Relaxed point defects in PGaGeN4 (R3)

Each is one defect in a periodic cell, named by the atoms that it adds and removes. Nearby atoms may have rearranged, and its site needn't be the most stable one. Unless it was free, the lattice is the bulk crystal's, which may come from another functional.

Fe in place of one Ga atom (FeGa11Ge12N48P12, charge -1, atomic moments summing to 3.7 μB), loosely relaxed in r2SCAN:
84
Lattice="6.8055 3.9291 -5.9976 -6.8055 3.9291 -5.9976 0 7.8583 5.9976" pbc="T T T"
N 2.277 6.618 -9.858
N -2.183 6.494 -9.805
N -0.109 10.484 -9.83
Ga -1.62 5.598 -8.231
Fe 2.762 7.571 -8.216
Ga -1.129 10.406 -8.238
Ge 1.153 5.327 -6.767
Ge -2.78 8.149 -6.767
Ge 1.634 10.115 -6.774
N -2.061 6.436 -6.559
N -0.214 10.361 -6.551
N 2.29 6.73 -6.48
N -2.254 4.081 -5.279
N 0.034 5.298 -5.293
Ge 5.568 6.403 -5.271
N -2.234 9.097 -5.29
N 2.174 9.16 -5.293
Ge -1.521 13.419 -5.255
Ge -4.071 3.77 -5.239
P -1.578 5.564 -5.249
P 2.762 7.625 -5.231
N 4.389 7.803 -5.24
P -1.199 10.367 -5.245
N -2.151 11.693 -5.248
N 4.575 4.87 -5.085
N -4.861 5.424 -5.081
N 0.291 13.275 -5.098
N -1.91 6.354 -3.868
N -0.349 10.243 -3.867
P 4.06 4.1 -3.762
Ga 1.195 5.391 -3.764
P -5.306 6.258 -3.759
N 2.246 6.965 -3.832
N -4.613 7.745 -3.757
Ga -2.747 8.053 -3.758
Ga 1.547 10.129 -3.765
P 1.238 13.251 -3.775
N 2.434 3.946 -3.746
N 2.183 11.911 -3.741
N -0.178 2.476 -3.575
N 4.733 10.357 -3.561
N -4.551 10.73 -3.56
N 4.587 4.875 -2.409
N -4.961 5.426 -2.422
N 0.298 13.298 -2.416
P -1.166 2.494 -2.257
N -2.091 3.805 -2.268
Ge -1.524 5.527 -2.258
Ge -1.232 10.317 -2.251
N -2.409 11.728 -2.266
Ge 2.751 7.701 -2.237
N 4.559 8.014 -2.243
P 5.226 9.504 -2.25
P -4.036 11.576 -2.25
N 0.311 5.459 -2.085
N -2.258 8.806 -2.086
N 1.95 9.341 -2.085
N -0.323 2.379 -0.87
N 4.89 10.292 -0.87
N -4.568 10.901 -0.879
Ga 1.562 2.279 -0.757
N 2.189 4.071 -0.752
P 1.233 5.398 -0.763
N -2.183 6.487 -0.819
N 2.276 6.655 -0.798
P -2.756 8.016 -0.762
Ga -5.603 9.313 -0.761
P 1.524 10.169 -0.764
N -0.092 10.411 -0.809
Ga 4.055 12.001 -0.764
N -4.38 7.861 -0.74
N 2.19 11.653 -0.747
N 0.293 5.469 0.586
N -2.219 8.788 0.587
N 1.948 9.327 0.585
Ga -1.64 5.599 0.762
Ga 2.769 7.581 0.771
Ga -1.143 10.4 0.768
Ge 1.135 5.317 2.228
Ge -2.79 8.151 2.231
Ge 1.658 10.133 2.225
N 0.039 5.321 3.703
N -2.174 9.06 3.698
N 2.208 9.185 3.701

Fe in place of one Ga atom (FeGa11Ge12N48P12, charge +1, atomic moments summing to 3.8 μB), loosely relaxed in r2SCAN:
84
Lattice="6.8055 3.9291 -5.9976 -6.8055 3.9291 -5.9976 0 7.8583 5.9976" pbc="T T T"
N -2.18 6.499 -9.806
N 2.274 6.645 -9.83
N -0.096 10.43 -9.816
Ga -1.628 5.607 -8.233
Fe 2.762 7.577 -8.244
Ga -1.14 10.403 -8.231
Ge 1.146 5.304 -6.756
Ge -2.78 8.148 -6.767
Ge 1.637 10.123 -6.757
N -2.069 6.428 -6.558
N -0.204 10.356 -6.557
N 2.259 6.777 -6.537
Ge -4.059 3.777 -5.262
N -2.247 4.083 -5.253
N 0.041 5.315 -5.289
Ge 5.564 6.39 -5.257
N 4.387 7.795 -5.251
N -2.234 9.1 -5.294
N 2.188 9.171 -5.288
N -2.143 11.695 -5.257
Ge -1.522 13.428 -5.253
P -1.57 5.578 -5.25
P 2.761 7.636 -5.238
P -1.194 10.362 -5.247
N 4.549 4.879 -5.091
N -4.857 5.418 -5.091
N 0.303 13.285 -5.081
N -1.919 6.362 -3.871
N 2.249 6.963 -3.852
N -0.344 10.253 -3.868
P 4.054 4.102 -3.762
Ga 1.2 5.383 -3.761
P -5.296 6.249 -3.776
N -4.614 7.728 -3.752
Ga -2.745 8.071 -3.764
Ga 1.546 10.124 -3.755
P 1.226 13.237 -3.757
N 2.427 3.938 -3.737
N 2.189 11.921 -3.736
N -0.193 2.491 -3.571
N 4.747 10.354 -3.562
N -4.535 10.715 -3.559
N 4.577 4.876 -2.408
N -4.885 5.401 -2.416
N 0.305 13.308 -2.407
P -1.173 2.478 -2.267
N -2.142 3.828 -2.254
Ge -1.512 5.582 -2.26
N 4.555 8.011 -2.252
Ge -1.229 10.318 -2.253
P -4.036 11.572 -2.253
N -2.408 11.731 -2.26
Ge 2.745 7.694 -2.243
P 5.232 9.497 -2.249
N 0.302 5.425 -2.087
N -2.256 8.807 -2.087
N 1.962 9.342 -2.085
N -0.348 2.415 -0.878
N 4.906 10.294 -0.871
N -4.549 10.887 -0.872
Ga 1.55 2.283 -0.769
P 1.229 5.394 -0.756
N -2.182 6.491 -0.812
N 2.257 6.66 -0.803
P -2.757 8.023 -0.764
Ga -5.607 9.312 -0.762
P 1.523 10.158 -0.763
N -0.088 10.432 -0.812
Ga 4.062 11.987 -0.764
N 2.186 4.069 -0.737
N -4.383 7.862 -0.742
N 2.197 11.648 -0.747
N 0.296 5.447 0.593
N -2.23 8.796 0.589
N 1.937 9.323 0.59
Ga -1.63 5.593 0.763
Ga 2.768 7.578 0.769
Ga -1.136 10.387 0.759
Ge 1.137 5.318 2.235
Ge -2.771 8.132 2.226
Ge 1.653 10.126 2.227
N 0.042 5.298 3.706
N -2.203 9.081 3.695
N 2.186 9.173 3.704

Fe in place of one Ga atom (FeGa11Ge12N48P12, charge +3, atomic moments summing to 1.6 μB), loosely relaxed in r2SCAN:
84
Lattice="6.8055 3.9291 -5.9976 -6.8055 3.9291 -5.9976 0 7.8583 5.9976" pbc="T T T"
N -2.199 6.479 -9.819
N 2.255 6.654 -9.807
N -0.044 10.488 -9.807
Ga -1.621 5.595 -8.256
Ga 2.778 7.551 -8.232
Ga -1.143 10.401 -8.238
Ge 1.136 5.325 -6.761
Ge -2.809 8.13 -6.782
Ge 1.605 10.093 -6.755
N -2.075 6.432 -6.584
N 2.279 6.787 -6.555
N -0.242 10.293 -6.548
Ge -4.07 3.746 -5.253
N 0.028 5.358 -5.275
P -1.578 5.596 -5.293
Ge 5.592 6.387 -5.258
N 4.408 7.8 -5.267
N 2.206 9.177 -5.292
N -2.154 11.663 -5.253
Ge -1.521 13.413 -5.258
N -2.252 4.114 -5.211
P 2.77 7.643 -5.246
N -2.238 9.022 -5.209
P -1.182 10.363 -5.218
N 4.572 4.877 -5.081
N -4.85 5.401 -5.095
N 0.293 13.261 -5.078
N -1.964 6.431 -3.868
N 2.27 6.958 -3.867
N -0.324 10.238 -3.864
P 4.059 4.09 -3.763
Ga 1.21 5.392 -3.754
P -5.276 6.161 -3.76
Fe -2.778 8.023 -3.78
Ga 1.571 10.129 -3.752
P 1.224 13.241 -3.756
N 2.425 3.941 -3.744
N -4.51 7.736 -3.745
N 2.188 11.918 -3.744
N -0.206 2.495 -3.572
N 4.759 10.384 -3.565
N -4.522 10.728 -3.56
N 4.585 4.872 -2.408
N -4.869 5.379 -2.402
N 0.297 13.302 -2.401
P -1.186 2.5 -2.262
N -2.135 3.857 -2.279
N 4.567 8.022 -2.285
P 5.24 9.517 -2.258
Ge -1.231 10.306 -2.278
Ge -1.5 5.583 -2.223
Ge 2.753 7.693 -2.25
N -2.309 8.743 -2.187
P -4.043 11.572 -2.243
N -2.408 11.711 -2.225
N 0.311 5.468 -2.084
N 1.964 9.338 -2.08
N -0.346 2.408 -0.88
N 4.892 10.284 -0.873
N -4.549 10.875 -0.867
Ga 1.536 2.261 -0.775
P 1.241 5.396 -0.757
N -2.169 6.505 -0.795
N 2.328 6.619 -0.811
N -4.426 7.846 -0.782
P -2.809 7.991 -0.759
P 1.512 10.146 -0.76
N -0.111 10.393 -0.826
Ga 4.062 11.993 -0.762
N 2.171 4.049 -0.725
Ga -5.63 9.323 -0.747
N 2.177 11.65 -0.723
N -2.285 8.836 0.544
N 0.314 5.456 0.599
N 1.929 9.319 0.592
Ga -1.615 5.609 0.78
Ga 2.748 7.588 0.76
Ga -1.14 10.401 0.757
Ge 1.143 5.362 2.241
Ge -2.788 8.159 2.217
Ge 1.644 10.123 2.23
N 0.053 5.304 3.705
N -2.254 9.12 3.695
N 2.195 9.171 3.702

Fe in place of one Ga atom (FeGa11Ge12N48P12, charge -3, atomic moments summing to 3.7 μB), loosely relaxed in r2SCAN:
84
Lattice="6.8055 3.9291 -5.9976 -6.8055 3.9291 -5.9976 0 7.8583 5.9976" pbc="T T T"
N -2.198 6.488 -9.814
N 2.104 6.569 -9.829
N -0.065 10.458 -9.792
Ga -1.617 5.561 -8.261
Ga -1.126 10.43 -8.229
Fe 2.606 7.319 -8.081
Ge 1.04 5.743 -6.911
Ge -2.767 8.116 -6.77
Ge 1.673 10.067 -6.785
N -2.09 6.388 -6.56
N -0.192 10.331 -6.555
N 2.759 6.499 -6.258
N 0.006 5.267 -5.257
N -2.259 9.099 -5.31
N 2.211 9.097 -5.312
P -1.194 10.348 -5.258
Ge -1.533 13.442 -5.297
Ge -4.132 3.723 -5.184
N -2.309 4.065 -5.234
P -1.584 5.542 -5.219
Ge 5.615 6.411 -5.242
P 2.93 7.605 -5.164
N -2.141 11.689 -5.227
N 0.27 13.221 -5.246
N 4.686 4.841 -5.056
N -4.864 5.416 -5.075
N 4.535 7.874 -5.057
N -1.952 6.363 -3.856
N -0.353 10.121 -3.894
N 2.179 11.847 -3.885
P 1.123 13.108 -3.863
P 4.089 4.104 -3.759
Ga 1.221 5.441 -3.818
N 2.314 7.007 -3.766
N -4.604 7.744 -3.765
Ga 1.551 10.077 -3.786
N 2.457 3.984 -3.744
P -5.264 6.234 -3.727
Ga -2.739 8.077 -3.75
N -0.19 2.491 -3.563
N 4.758 10.405 -3.558
N -4.582 10.752 -3.561
N 0.096 12.79 -2.69
N 4.612 4.868 -2.395
N -4.858 5.396 -2.422
P -1.205 2.535 -2.256
Ge -1.531 5.525 -2.259
Ge -1.201 10.374 -2.269
N -2.457 11.715 -2.252
N -2.151 3.829 -2.24
Ge 2.759 7.754 -2.178
N 4.571 8.054 -2.168
P 5.218 9.56 -2.231
P -4.067 11.583 -2.237
N 0.323 5.479 -2.107
N -2.265 8.851 -2.089
N 1.979 9.401 -2.071
N -0.334 2.399 -0.876
N 4.852 10.376 -0.88
N -4.608 10.913 -0.869
Ga 1.556 2.281 -0.751
N 2.193 4.077 -0.767
P 1.247 5.414 -0.789
N -2.129 6.525 -0.811
N 2.278 6.679 -0.771
N -4.365 7.84 -0.793
P -2.745 8.04 -0.776
Ga -5.59 9.29 -0.833
N -0.113 10.329 -0.794
P 1.52 10.279 -0.77
N 2.07 11.778 -0.78
Ga 3.902 12.156 -0.726
N 0.329 5.475 0.569
N -2.241 8.814 0.586
N 1.98 9.393 0.58
Ga -1.575 5.669 0.776
Ga 2.769 7.621 0.788
Ga -1.148 10.426 0.771
Ge 1.144 5.312 2.211
Ge -2.818 8.168 2.226
Ge 1.657 10.178 2.223
N 0.028 5.337 3.665
N -2.21 9.097 3.684
N 2.178 9.195 3.698

Fe in place of one Ga atom (FeGa11Ge12N48P12, charge -2, atomic moments summing to 3 μB), loosely relaxed in r2SCAN:
84
Lattice="6.8055 3.9291 -5.9976 -6.8055 3.9291 -5.9976 0 7.8583 5.9976" pbc="T T T"
N -2.158 6.498 -9.8
N 2.29 6.673 -9.777
N 1.401 9.3 -8.56
Ga -1.606 5.602 -8.221
Ga -1.02 10.392 -8.243
Fe 2.688 7.922 -8.095
Ge -2.761 8.168 -6.765
Ge 1.76 9.917 -6.818
Ge 1.172 5.348 -6.743
N -2.043 6.449 -6.551
N 2.28 6.757 -6.461
N -0.15 10.346 -6.521
N -2.28 4.101 -5.274
N 0.036 5.283 -5.276
Ge 5.517 6.434 -5.322
N 4.357 7.829 -5.262
N -2.222 9.105 -5.28
Ge -4.104 3.768 -5.204
P -1.577 5.569 -5.238
P 2.737 7.636 -5.198
P -1.16 10.366 -5.249
N -2.124 11.696 -5.244
Ge -1.484 13.418 -5.245
N 4.584 4.866 -5.091
N -4.907 5.431 -5.146
N 2.149 9.152 -5.141
N 0.327 13.276 -5.071
N -1.9 6.363 -3.856
N 6.644 6.745 -3.946
P 4.076 4.102 -3.759
P -5.402 6.278 -3.85
N 2.296 6.925 -3.795
N -4.609 7.719 -3.775
Ga -2.75 8.054 -3.756
N -0.353 10.254 -3.84
N 2.448 3.931 -3.728
Ga 1.208 5.381 -3.747
Ga 1.536 10.163 -3.708
N 2.191 11.935 -3.708
P 1.273 13.3 -3.739
N -0.193 2.498 -3.58
N 4.769 10.365 -3.543
N -4.527 10.711 -3.545
N 4.615 4.885 -2.414
N 0.31 13.298 -2.39
P -1.206 2.52 -2.273
N -2.134 3.823 -2.278
Ge -1.53 5.523 -2.24
Ge 2.79 7.701 -2.218
N 4.601 8.005 -2.23
P 5.255 9.497 -2.234
Ge -1.239 10.319 -2.238
P -4.038 11.556 -2.224
N -2.412 11.736 -2.244
N 0.318 5.449 -2.077
N -2.28 8.82 -2.082
N 1.972 9.339 -2.048
N -0.344 2.415 -0.903
N 4.905 10.29 -0.857
N -4.553 10.861 -0.856
Ga 1.542 2.3 -0.798
N 2.204 4.083 -0.763
P 1.246 5.412 -0.76
N -2.046 6.541 -0.786
N 2.295 6.664 -0.78
N -4.348 7.753 -0.765
P -2.74 8.006 -0.755
N -0.095 10.4 -0.793
Ga 4.054 11.991 -0.764
Ga -5.56 9.222 -0.734
P 1.524 10.161 -0.739
N 2.185 11.649 -0.716
N 0.322 5.488 0.595
N -2.248 8.813 0.595
N 1.944 9.315 0.608
Ga -1.615 5.593 0.786
Ga 2.797 7.574 0.791
Ga -1.166 10.423 0.771
Ge 1.148 5.3 2.24
Ge -2.785 8.15 2.239
Ge 1.648 10.126 2.235
N 0.07 5.33 3.73
N -2.17 9.055 3.703
N 2.187 9.16 3.701

Fe in place of one Ga atom (FeGa11Ge12N48P12, atomic moments summing to 4.6 μB), loosely relaxed in r2SCAN:
84
Lattice="6.8055 3.9291 -5.9976 -6.8055 3.9291 -5.9976 0 7.8583 5.9976" pbc="T T T"
N -2.181 6.495 -9.807
N 2.263 6.642 -9.832
N -0.096 10.435 -9.81
Ga -1.629 5.602 -8.232
Fe 2.752 7.569 -8.23
Ga -1.141 10.403 -8.231
Ge 1.139 5.3 -6.762
Ge -2.781 8.148 -6.767
Ge 1.64 10.124 -6.762
N -2.062 6.434 -6.558
N -0.205 10.352 -6.559
N 2.268 6.769 -6.525
Ge -4.056 3.774 -5.259
N -2.246 4.082 -5.264
N 0.039 5.309 -5.291
Ge 5.572 6.391 -5.255
N -2.23 9.098 -5.294
N 2.184 9.164 -5.291
N -2.145 11.693 -5.26
Ge -1.522 13.42 -5.256
P -1.576 5.571 -5.249
P 2.772 7.635 -5.232
N 4.396 7.799 -5.248
P -1.194 10.365 -5.249
N 4.555 4.876 -5.086
N -4.859 5.414 -5.091
N 0.298 13.286 -5.09
N -1.908 6.362 -3.87
N 2.246 6.957 -3.852
N -0.343 10.251 -3.87
P 4.052 4.097 -3.76
Ga 1.196 5.38 -3.758
P -5.29 6.248 -3.772
Ga -2.743 8.064 -3.76
Ga 1.548 10.131 -3.759
P 1.228 13.235 -3.769
N 2.428 3.936 -3.742
N -4.61 7.731 -3.749
N 2.191 11.918 -3.744
N -0.198 2.497 -3.565
N 4.743 10.36 -3.559
N -4.542 10.717 -3.559
N 4.58 4.873 -2.409
N -4.881 5.407 -2.419
N 0.3 13.311 -2.412
P -1.183 2.5 -2.253
N -2.133 3.832 -2.262
Ge -1.517 5.564 -2.255
N 4.556 8.013 -2.255
Ge -1.231 10.321 -2.255
P -4.035 11.57 -2.252
N -2.41 11.73 -2.264
Ge 2.748 7.697 -2.245
P 5.229 9.499 -2.249
N 0.305 5.437 -2.084
N -2.254 8.808 -2.085
N 1.956 9.342 -2.085
N -0.34 2.401 -0.869
N 4.899 10.294 -0.871
N -4.559 10.888 -0.874
Ga 1.553 2.282 -0.768
P 1.233 5.391 -0.76
N -2.179 6.495 -0.809
N 2.266 6.656 -0.805
P -2.754 8.024 -0.761
Ga -5.608 9.309 -0.764
P 1.523 10.163 -0.761
N -0.09 10.425 -0.813
Ga 4.06 11.992 -0.762
N 2.189 4.067 -0.747
N -4.379 7.862 -0.743
N 2.194 11.651 -0.743
N 0.296 5.455 0.59
N -2.228 8.8 0.59
N 1.934 9.32 0.59
Ga -1.63 5.6 0.766
Ga 2.772 7.576 0.768
Ga -1.138 10.397 0.762
Ge 1.139 5.312 2.231
Ge -2.778 8.143 2.231
Ge 1.647 10.127 2.229
N 0.04 5.306 3.702
N -2.214 9.088 3.701
N 2.189 9.171 3.7

Fe in place of one Ga atom (FeGa11Ge12N48P12, charge +2, atomic moments summing to 3 μB), loosely relaxed in r2SCAN:
84
Lattice="6.8055 3.9291 -5.9976 -6.8055 3.9291 -5.9976 0 7.8583 5.9976" pbc="T T T"
N -2.181 6.497 -9.813
N 2.262 6.648 -9.806
N -0.072 10.43 -9.81
Ga -1.633 5.6 -8.244
Ga 2.777 7.55 -8.228
Ga -1.143 10.408 -8.23
Ge 1.134 5.317 -6.759
Ge -2.778 8.139 -6.776
Ge 1.631 10.111 -6.758
N -2.074 6.426 -6.57
N 2.272 6.78 -6.554
N -0.202 10.366 -6.561
Ge -4.063 3.742 -5.259
N -2.252 4.075 -5.269
N 0.031 5.322 -5.282
P -1.584 5.562 -5.276
Ge 5.579 6.388 -5.266
N 4.402 7.802 -5.263
N -2.208 9.093 -5.298
N 2.196 9.171 -5.292
P -1.181 10.386 -5.252
N -2.151 11.696 -5.265
Ge -1.517 13.43 -5.258
P 2.767 7.638 -5.249
N 4.555 4.881 -5.084
N -4.852 5.391 -5.088
N 0.3 13.275 -5.08
N -1.949 6.364 -3.88
N 2.256 6.956 -3.869
N -0.339 10.258 -3.875
P 4.055 4.097 -3.762
Ga 1.198 5.384 -3.758
P -5.285 6.168 -3.755
Fe -2.746 8.06 -3.779
Ga 1.552 10.122 -3.759
P 1.225 13.246 -3.756
N 2.423 3.939 -3.74
N -4.58 7.697 -3.732
N 2.184 11.913 -3.743
N -0.207 2.494 -3.563
N 4.755 10.37 -3.56
N -4.535 10.72 -3.564
N 4.578 4.88 -2.412
N -4.875 5.373 -2.399
N 0.294 13.299 -2.403
P -1.188 2.503 -2.252
N -2.142 3.842 -2.26
Ge 2.745 7.693 -2.254
N 4.557 8.016 -2.269
P 5.234 9.507 -2.255
Ge -1.235 10.323 -2.267
N -2.415 11.726 -2.264
Ge -1.515 5.567 -2.244
P -4.043 11.57 -2.249
N 0.305 5.438 -2.086
N -2.29 8.806 -2.097
N 1.961 9.341 -2.083
N -0.338 2.399 -0.875
N 4.901 10.294 -0.877
N -4.56 10.878 -0.875
Ga 1.549 2.265 -0.766
P 1.232 5.396 -0.758
N -2.163 6.512 -0.807
N 2.281 6.646 -0.81
N -4.396 7.861 -0.759
Ga -5.627 9.313 -0.756
P 1.515 10.151 -0.761
N -0.1 10.406 -0.819
Ga 4.062 11.994 -0.761
N 2.187 4.059 -0.724
P -2.766 8.022 -0.746
N 2.187 11.652 -0.74
N 0.307 5.435 0.6
N -2.257 8.811 0.592
N 1.931 9.323 0.591
Ga -1.624 5.608 0.773
Ga 2.761 7.584 0.761
Ga -1.138 10.387 0.764
Ge 1.146 5.333 2.241
Ge -2.782 8.146 2.239
Ge 1.637 10.124 2.233
N 0.046 5.29 3.701
N -2.246 9.111 3.706
N 2.19 9.171 3.7
